Relaxed surfaces of W10Ge10Si9 (I4/mmm)

Miller indices refer to the conventional cell with roughly a = 3.4 Å, c = 74.7 Å. A slab's termination, or an adsorbate's site, needn't be the most stable one. Unless it was free, the lattice is the bulk crystal's, which may come from another functional.

A (001) slab (20 Ge, 18 Si and 20 W atoms), relaxed in r2SCAN with the first 42 atoms held:
58
Lattice="4.7942 0 0 0 4.7942 0 0 0 50.947" pbc="T T F"
Ge 0 0 12.745
Ge 2.397 2.397 12.745
Ge 2.397 0 14.311
Ge 0 2.397 14.311
W 0 0 15.499
W 2.397 2.397 15.499
Si 1.199 1.199 17.39
Si 3.596 1.199 17.39
Si 1.199 3.596 17.39
Si 3.596 3.596 17.39
W 2.397 0 19.291
W 0 2.397 19.291
Ge 0 0 20.45
Ge 2.397 2.397 20.45
Ge 2.397 0 22.036
Ge 0 2.397 22.036
W 0 0 23.197
W 2.397 2.397 23.197
Si 1.199 1.199 25.094
Si 3.596 1.199 25.094
Si 1.199 3.596 25.094
Si 3.596 3.596 25.094
W 2.397 0 26.991
W 0 2.397 26.991
Ge 0 0 28.152
Ge 2.397 2.397 28.152
Ge 2.397 0 29.737
Ge 0 2.397 29.737
W 0 0 30.897
W 2.397 2.397 30.897
Si 1.199 1.199 32.794
Si 3.596 1.199 32.794
Si 1.199 3.596 32.794
Si 3.596 3.596 32.794
W 2.397 0 34.691
W 0 2.397 34.691
Ge 0 0 35.852
Ge 2.397 2.397 35.852
Ge 2.397 0 37.439
Ge 0 2.397 37.439
W 0 0 38.597
W 2.397 2.397 38.597
Ge 2.397 2.755 7.652
Ge 0 4.437 7.652
W 2.397 0.332 8.795
W 0 2.065 8.795
Si 2.397 2.567 10.132
Si 0 4.625 10.132
W 0 2.43 11.432
W 2.397 4.761 11.432
Si 1.199 1.199 40.489
Si 3.596 1.199 40.489
Si 1.199 3.596 40.49
Si 3.596 3.596 40.49
W 2.397 0 42.362
W 0 2.397 42.362
Ge 0 0 43.441
Ge 2.397 2.397 43.441

A (001) slab (20 Ge, 18 Si and 20 W atoms), relaxed in r2SCAN with the first 30 atoms held:
58
Lattice="4.7942 0 0 0 4.7942 0 0 0 50.947" pbc="T T F"
Ge 2.397 2.759 6.413
Ge 0 4.432 6.413
W 2.397 0.337 7.55
W 0 2.06 7.55
Si 2.397 2.573 8.895
Si 0 4.618 8.895
W 2.397 0 10.193
W 0 2.397 10.193
Ge 0 0 11.495
Ge 2.397 2.397 11.495
Ge 2.397 0 13.061
Ge 0 2.397 13.061
W 0 0 14.249
W 2.397 2.397 14.249
Si 1.199 1.199 16.14
Si 3.596 1.199 16.14
Si 1.199 3.596 16.14
Si 3.596 3.596 16.14
W 2.397 0 18.041
W 0 2.397 18.041
Ge 0 0 19.2
Ge 2.397 2.397 19.2
Ge 2.397 0 20.786
Ge 0 2.397 20.786
W 0 0 21.947
W 2.397 2.397 21.947
Si 1.199 1.199 23.844
Si 3.596 1.199 23.844
Si 1.199 3.596 23.844
Si 3.596 3.596 23.844
W 2.397 0 25.739
W 0 2.397 25.739
Ge 0 0 26.901
Ge 2.397 2.397 26.901
Ge 2.397 0 28.487
Ge 0 2.397 28.487
W 0 0 29.646
W 2.397 2.397 29.646
Si 1.199 1.199 31.543
Si 3.596 1.199 31.543
Si 1.199 3.596 31.543
Si 3.596 3.596 31.543
W 2.397 0 33.44
W 0 2.397 33.44
Ge 0 0 34.597
Ge 2.397 2.397 34.597
Ge 2.397 0 36.187
Ge 0 2.397 36.187
W 0 0 37.351
W 2.397 2.397 37.351
Si 1.199 1.199 39.242
Si 3.596 1.199 39.242
Si 1.199 3.596 39.242
Si 3.596 3.596 39.242
W 2.397 0 41.114
W 0 2.397 41.114
Ge 0 0 42.192
Ge 2.397 2.397 42.192

A (001) slab (20 Ge, 18 Si and 20 W atoms), relaxed in r2SCAN with the first 28 atoms held:
58
Lattice="4.7942 0 0 0 4.7942 0 0 0 50.947" pbc="T T F"
Ge 0 0 6.256
Ge 2.397 2.397 6.256
W 2.397 0 7.335
W 0 2.397 7.335
Si 1.199 1.199 9.208
Si 3.596 1.199 9.208
Si 1.199 3.596 9.207
Si 3.596 3.596 9.207
W 0 0 11.1
W 2.397 2.397 11.1
Ge 2.397 0 12.258
Ge 0 2.397 12.258
Ge 0 0 13.845
Ge 2.397 2.397 13.845
W 2.397 0 15.006
W 0 2.397 15.006
Si 1.199 1.199 16.903
Si 3.596 1.199 16.903
Si 1.199 3.596 16.903
Si 3.596 3.596 16.903
W 0 0 18.8
W 2.397 2.397 18.8
Ge 2.397 0 19.96
Ge 0 2.397 19.96
Ge 0 0 21.545
Ge 2.397 2.397 21.545
W 2.397 0 22.706
W 0 2.397 22.706
Si 1.199 1.199 24.601
Si 3.596 1.199 24.601
Si 1.199 3.596 24.6
Si 3.596 3.596 24.6
W 0 0 26.5
W 2.397 2.397 26.5
Ge 2.397 0 27.655
Ge 0 2.397 27.655
Ge 0 0.001 29.245
Ge 2.397 2.396 29.245
W 0 2.398 30.408
W 2.397 4.793 30.408
Si 1.199 1.199 32.3
Si 3.596 1.199 32.3
Si 1.199 3.596 32.301
Si 3.596 3.596 32.301
W 0 0.005 34.198
W 2.397 2.392 34.198
Ge 0 2.399 35.359
Ge 2.397 4.792 35.359
Ge 0 0.019 36.925
Ge 2.397 2.378 36.925
W 0 2.436 38.243
W 2.397 4.756 38.243
Si 2.397 2.565 39.54
Si 0 4.626 39.54
W 2.397 0.331 40.874
W 0 2.066 40.874
Ge 2.397 2.755 42.02
Ge 0 4.437 42.02

A (001) slab with H added as an adsorbate (40 Ge, 1 H, 36 Si and 40 W atoms), relaxed in r2SCAN with the first 60 atoms held:
117
Lattice="4.7942 4.7942 0 -4.7942 4.7942 0 0 0 50.947" pbc="T T F"
Ge -2.397 2.759 6.413
Ge 2.397 2.759 6.413
Ge 0 4.432 6.413
Ge 0 9.226 6.413
W 0 2.06 7.55
W -2.397 5.131 7.55
W 2.397 5.131 7.55
W 0 6.854 7.55
Si -2.397 2.573 8.895
Si 2.397 2.573 8.895
Si 0 4.618 8.895
Si 0 9.413 8.895
W 0 2.397 10.193
W -2.397 4.794 10.193
W 2.397 4.794 10.193
W 0 7.191 10.193
Ge 0 0 11.495
Ge -2.397 2.397 11.495
Ge 2.397 2.397 11.495
Ge 0 4.794 11.495
Ge 0 2.397 13.061
Ge -2.397 4.794 13.061
Ge 2.397 4.794 13.061
Ge 0 7.191 13.061
W 0 0 14.249
W -2.397 2.397 14.249
W 2.397 2.397 14.249
W 0 4.794 14.249
Si -1.199 1.199 16.14
Si 1.199 1.199 16.14
Si -3.596 3.596 16.14
Si -1.199 3.596 16.14
Si 1.199 3.596 16.14
Si 3.596 3.596 16.14
Si -1.199 5.993 16.14
Si 1.199 5.993 16.14
W 0 2.397 18.041
W -2.397 4.794 18.041
W 2.397 4.794 18.041
W 0 7.191 18.041
Ge 0 0 19.2
Ge -2.397 2.397 19.2
Ge 2.397 2.397 19.2
Ge 0 4.794 19.2
Ge 0 2.397 20.786
Ge -2.397 4.794 20.786
Ge 2.397 4.794 20.786
Ge 0 7.191 20.786
W 0 0 21.947
W -2.397 2.397 21.947
W 2.397 2.397 21.947
W 0 4.794 21.947
Si -1.199 1.199 23.844
Si 1.199 1.199 23.844
Si -3.596 3.596 23.844
Si -1.199 3.596 23.844
Si 1.199 3.596 23.844
Si 3.596 3.596 23.844
Si -1.199 5.993 23.844
Si 1.199 5.993 23.844
W 0 2.397 25.739
W -2.397 4.794 25.739
W 2.397 4.794 25.739
W 0 7.191 25.739
Ge 0 0 26.899
Ge -2.397 2.397 26.899
Ge 2.397 2.397 26.899
Ge 0 4.794 26.899
Ge 0 2.397 28.489
Ge -2.397 4.794 28.489
Ge 2.397 4.794 28.489
Ge 0 7.191 28.489
W 0 0 29.645
W -2.397 2.397 29.645
W 2.397 2.397 29.645
W 0 4.794 29.645
Si -1.199 1.199 31.542
Si 1.199 1.199 31.542
Si -3.596 3.596 31.542
Si -1.198 3.596 31.542
Si 1.198 3.596 31.542
Si 3.596 3.596 31.542
Si -1.198 5.993 31.542
Si 1.198 5.993 31.542
W 0 2.397 33.439
W -2.397 4.794 33.439
W 2.397 4.794 33.439
W 0 7.191 33.439
Ge 0 0 34.595
Ge -2.397 2.397 34.595
Ge 2.397 2.397 34.595
Ge 0 4.794 34.596
Ge 0 2.396 36.188
Ge -2.398 4.794 36.188
Ge 2.398 4.794 36.188
Ge 0 7.192 36.188
W 0 0 37.349
W -2.397 2.397 37.347
W 2.397 2.397 37.347
W 0 4.794 37.351
Si -1.2 1.199 39.243
Si 1.2 1.199 39.243
Si -3.595 3.595 39.243
Si -1.199 3.595 39.239
Si 1.199 3.595 39.239
Si 3.595 3.595 39.243
Si -1.199 5.993 39.239
Si 1.199 5.993 39.239
W 0 2.412 41.11
W -2.382 4.794 41.11
W 2.382 4.794 41.11
W 0 7.176 41.11
Ge -2.397 2.397 42.137
Ge 2.397 2.397 42.137
Ge 0 0 42.268
Ge 0 4.794 42.392
H 0 9.587 43.804

A (001) slab with H added as an adsorbate (40 Ge, 1 H, 36 Si and 40 W atoms), relaxed in r2SCAN with the first 56 atoms held:
117
Lattice="4.7942 4.7942 0 -4.7942 4.7942 0 0 0 50.947" pbc="T T F"
Ge 0 0 6.256
Ge -2.397 2.397 6.256
Ge 2.397 2.397 6.256
Ge 0 4.794 6.256
W 0 2.397 7.335
W -2.397 4.794 7.335
W 2.397 4.794 7.335
W 0 7.191 7.335
Si -1.199 1.199 9.208
Si 1.199 1.199 9.208
Si -3.596 3.596 9.207
Si -1.199 3.596 9.207
Si 1.199 3.596 9.207
Si 3.596 3.596 9.207
Si -1.199 5.993 9.208
Si 1.199 5.993 9.208
W 0 0 11.1
W -2.397 2.397 11.1
W 2.397 2.397 11.1
W 0 4.794 11.1
Ge 0 2.397 12.258
Ge -2.397 4.794 12.258
Ge 2.397 4.794 12.258
Ge 0 7.191 12.258
Ge 0 0 13.845
Ge -2.397 2.397 13.845
Ge 2.397 2.397 13.845
Ge 0 4.794 13.845
W 0 2.397 15.006
W -2.397 4.794 15.006
W 2.397 4.794 15.006
W 0 7.191 15.006
Si -1.199 1.199 16.903
Si 1.199 1.199 16.903
Si -3.596 3.596 16.903
Si -1.199 3.596 16.903
Si 1.199 3.596 16.903
Si 3.596 3.596 16.903
Si -1.199 5.993 16.903
Si 1.199 5.993 16.903
W 0 0 18.8
W -2.397 2.397 18.8
W 2.397 2.397 18.8
W 0 4.794 18.8
Ge 0 2.397 19.96
Ge -2.397 4.794 19.96
Ge 2.397 4.794 19.96
Ge 0 7.191 19.96
Ge 0 0 21.545
Ge -2.397 2.397 21.545
Ge 2.397 2.397 21.545
Ge 0 4.794 21.545
W 0 2.397 22.706
W -2.397 4.794 22.706
W 2.397 4.794 22.706
W 0 7.191 22.706
Si -1.199 1.198 24.601
Si 1.198 1.198 24.601
Si -3.596 3.595 24.601
Si -1.199 3.595 24.601
Si 1.199 3.595 24.601
Si 3.596 3.595 24.601
Si -1.199 5.992 24.601
Si 1.198 5.992 24.601
W -2.397 2.396 26.499
W 2.397 2.396 26.498
W 0 4.793 26.499
W 4.794 4.793 26.499
Ge 0 2.396 27.654
Ge -2.397 4.793 27.654
Ge 2.397 4.793 27.654
Ge 0 7.19 27.654
Ge -0.001 4.793 29.248
Ge 4.794 4.793 29.246
Ge -2.397 7.189 29.246
Ge 2.397 7.189 29.248
W 0.002 2.395 30.405
W -2.4 4.793 30.406
W 2.398 4.791 30.405
W -0.001 7.191 30.405
Si 1.198 1.197 32.303
Si -1.198 3.593 32.298
Si 1.199 3.593 32.3
Si -1.199 5.991 32.3
Si 1.198 5.99 32.298
Si 3.596 5.991 32.299
Si -1.199 8.387 32.304
Si 1.197 8.388 32.301
W -0.004 0.005 34.201
W -2.393 2.392 34.188
W -0.001 4.792 34.187
W -2.398 7.184 34.203
Ge 0.002 2.397 35.368
Ge -2.397 4.791 35.36
Ge 2.393 4.788 35.371
Ge 0.001 7.189 35.367
Ge -2.381 2.387 36.89
Ge -0.01 4.8 36.895
Ge -0.003 0.015 36.951
Ge -2.4 7.164 36.96
W -2.41 4.701 38.208
W 2.353 4.804 38.178
W 0.037 7.205 38.207
W 0.027 2.469 38.284
Si 0.066 4.787 39.502
Si 2.298 7.259 39.501
Si 0.008 9.376 39.547
Si 2.482 2.789 39.628
W -2.499 5.261 40.783
W 0.081 2.098 40.882
W 2.769 5.14 40.992
W -0.176 7.009 41
Ge -2.497 2.828 41.952
Ge 0.061 4.549 41.973
Ge 2.325 2.852 42.15
Ge 0.199 9.37 42.336
H -4.53 4.591 43.878

A (001) slab with Cl added as an adsorbate (1 Cl, 40 Ge, 36 Si and 40 W atoms), relaxed in r2SCAN with the first 60 atoms held:
117
Lattice="4.7942 4.7942 0 -4.7942 4.7942 0 0 0 50.947" pbc="T T F"
Ge -2.397 2.759 6.413
Ge 2.397 2.759 6.413
Ge 0 4.432 6.413
Ge 0 9.226 6.413
W 0 2.06 7.55
W -2.397 5.131 7.55
W 2.397 5.131 7.55
W 0 6.854 7.55
Si -2.397 2.573 8.895
Si 2.397 2.573 8.895
Si 0 4.618 8.895
Si 0 9.413 8.895
W 0 2.397 10.193
W -2.397 4.794 10.193
W 2.397 4.794 10.193
W 0 7.191 10.193
Ge 0 0 11.495
Ge -2.397 2.397 11.495
Ge 2.397 2.397 11.495
Ge 0 4.794 11.495
Ge 0 2.397 13.061
Ge -2.397 4.794 13.061
Ge 2.397 4.794 13.061
Ge 0 7.191 13.061
W 0 0 14.249
W -2.397 2.397 14.249
W 2.397 2.397 14.249
W 0 4.794 14.249
Si -1.199 1.199 16.14
Si 1.199 1.199 16.14
Si -3.596 3.596 16.14
Si -1.199 3.596 16.14
Si 1.199 3.596 16.14
Si 3.596 3.596 16.14
Si -1.199 5.993 16.14
Si 1.199 5.993 16.14
W 0 2.397 18.041
W -2.397 4.794 18.041
W 2.397 4.794 18.041
W 0 7.191 18.041
Ge 0 0 19.2
Ge -2.397 2.397 19.2
Ge 2.397 2.397 19.2
Ge 0 4.794 19.2
Ge 0 2.397 20.786
Ge -2.397 4.794 20.786
Ge 2.397 4.794 20.786
Ge 0 7.191 20.786
W 0 0 21.947
W -2.397 2.397 21.947
W 2.397 2.397 21.947
W 0 4.794 21.947
Si -1.199 1.199 23.844
Si 1.199 1.199 23.844
Si -3.596 3.596 23.844
Si -1.199 3.596 23.844
Si 1.199 3.596 23.844
Si 3.596 3.596 23.844
Si -1.199 5.993 23.844
Si 1.199 5.993 23.844
W 0 2.397 25.739
W -2.397 4.794 25.739
W 2.397 4.794 25.739
W 0 7.191 25.739
Ge 0 0 26.898
Ge -2.397 2.397 26.898
Ge 2.397 2.397 26.898
Ge 0 4.794 26.898
Ge 0 2.397 28.489
Ge -2.397 4.794 28.489
Ge 2.397 4.794 28.489
Ge 0 7.192 28.489
W 0 0 29.645
W -2.397 2.397 29.644
W 2.397 2.397 29.644
W 0 4.794 29.644
Si -1.199 1.199 31.541
Si 1.199 1.199 31.541
Si -3.596 3.596 31.541
Si -1.198 3.596 31.541
Si 1.198 3.596 31.541
Si 3.596 3.596 31.541
Si -1.198 5.993 31.541
Si 1.198 5.993 31.541
W 0 2.398 33.438
W -2.397 4.795 33.438
W 2.397 4.795 33.438
W 0 7.192 33.438
Ge 0 0.001 34.594
Ge -2.397 2.398 34.593
Ge 2.397 2.398 34.593
Ge 0 4.795 34.594
Ge 0 2.396 36.188
Ge -2.399 4.795 36.188
Ge 2.399 4.795 36.188
Ge 0 7.193 36.188
W 0 0.001 37.349
W -2.397 2.398 37.346
W 2.397 2.398 37.346
W 0 4.795 37.349
Si -1.2 1.2 39.244
Si 1.2 1.2 39.244
Si -3.595 3.595 39.244
Si -1.199 3.595 39.236
Si 1.199 3.595 39.236
Si 3.595 3.595 39.244
Si -1.199 5.994 39.236
Si 1.199 5.994 39.236
W 0 2.419 41.108
W -2.375 4.795 41.108
W 2.375 4.795 41.108
W 0 7.17 41.108
Ge 0 0.001 42.216
Ge -2.397 2.398 42.151
Ge 2.397 2.398 42.151
Ge 0 4.795 42.391
Cl 0 0 44.411

A (001) slab with Cl added as an adsorbate (1 Cl, 40 Ge, 36 Si and 40 W atoms), relaxed in r2SCAN with the first 56 atoms held:
117
Lattice="4.7942 4.7942 0 -4.7942 4.7942 0 0 0 50.947" pbc="T T F"
Ge 0 0 6.256
Ge -2.397 2.397 6.256
Ge 2.397 2.397 6.256
Ge 0 4.794 6.256
W 0 2.397 7.335
W -2.397 4.794 7.335
W 2.397 4.794 7.335
W 0 7.191 7.335
Si -1.199 1.199 9.208
Si 1.199 1.199 9.208
Si -3.596 3.596 9.207
Si -1.199 3.596 9.207
Si 1.199 3.596 9.207
Si 3.596 3.596 9.207
Si -1.199 5.993 9.208
Si 1.199 5.993 9.208
W 0 0 11.1
W -2.397 2.397 11.1
W 2.397 2.397 11.1
W 0 4.794 11.1
Ge 0 2.397 12.258
Ge -2.397 4.794 12.258
Ge 2.397 4.794 12.258
Ge 0 7.191 12.258
Ge 0 0 13.845
Ge -2.397 2.397 13.845
Ge 2.397 2.397 13.845
Ge 0 4.794 13.845
W 0 2.397 15.006
W -2.397 4.794 15.006
W 2.397 4.794 15.006
W 0 7.191 15.006
Si -1.199 1.199 16.903
Si 1.199 1.199 16.903
Si -3.596 3.596 16.903
Si -1.199 3.596 16.903
Si 1.199 3.596 16.903
Si 3.596 3.596 16.903
Si -1.199 5.993 16.903
Si 1.199 5.993 16.903
W 0 0 18.8
W -2.397 2.397 18.8
W 2.397 2.397 18.8
W 0 4.794 18.8
Ge 0 2.397 19.96
Ge -2.397 4.794 19.96
Ge 2.397 4.794 19.96
Ge 0 7.191 19.96
Ge 0 0 21.545
Ge -2.397 2.397 21.545
Ge 2.397 2.397 21.545
Ge 0 4.794 21.545
W 0 2.397 22.706
W -2.397 4.794 22.706
W 2.397 4.794 22.706
W 0 7.191 22.706
Si -1.199 1.199 24.601
Si 1.199 1.199 24.601
Si -3.596 3.596 24.601
Si -1.199 3.596 24.601
Si 1.199 3.596 24.601
Si 3.596 3.596 24.601
Si -1.199 5.993 24.601
Si 1.199 5.993 24.601
W 0 0 26.498
W -2.397 2.398 26.498
W 2.397 2.398 26.499
W 0 4.795 26.498
Ge 0 2.397 27.654
Ge -2.397 4.795 27.654
Ge 2.397 4.795 27.654
Ge 0 7.192 27.654
Ge 0 0.002 29.247
Ge -2.397 2.398 29.246
Ge 2.397 2.398 29.248
Ge 0 4.796 29.247
W -0.002 2.399 30.405
W -2.397 4.793 30.404
W 2.397 4.796 30.405
W 0.002 7.193 30.405
Si -1.199 1.2 32.301
Si 1.198 1.2 32.298
Si -3.595 3.598 32.302
Si -1.199 3.598 32.302
Si 1.198 3.597 32.297
Si 3.596 3.597 32.297
Si -1.198 5.994 32.298
Si 1.199 5.994 32.301
W -0.002 0.005 34.194
W 2.397 2.397 34.183
W 0.002 4.799 34.194
W 2.397 7.188 34.205
Ge 0.004 2.399 35.361
Ge -2.397 4.797 35.37
Ge 2.397 4.793 35.361
Ge -0.004 7.194 35.361
Ge 0.029 4.813 36.924
Ge 4.765 4.813 36.924
Ge -2.397 7.181 36.889
Ge 2.397 7.163 36.964
W 0.029 2.436 38.205
W -2.397 4.792 38.199
W -0.029 7.23 38.205
W 2.397 4.706 38.269
Si 2.397 2.396 39.501
Si -2.397 2.638 39.565
Si -0.154 4.553 39.558
Si 0.154 9.347 39.558
W -0.199 1.97 40.844
W 0.199 6.764 40.844
W 2.397 5.082 40.866
W -2.397 5 41.041
Ge 2.397 2.659 41.99
Ge -0.004 4.344 42.041
Ge 0.004 9.138 42.041
Ge -2.397 2.613 42.27
Cl -2.397 2.467 44.476
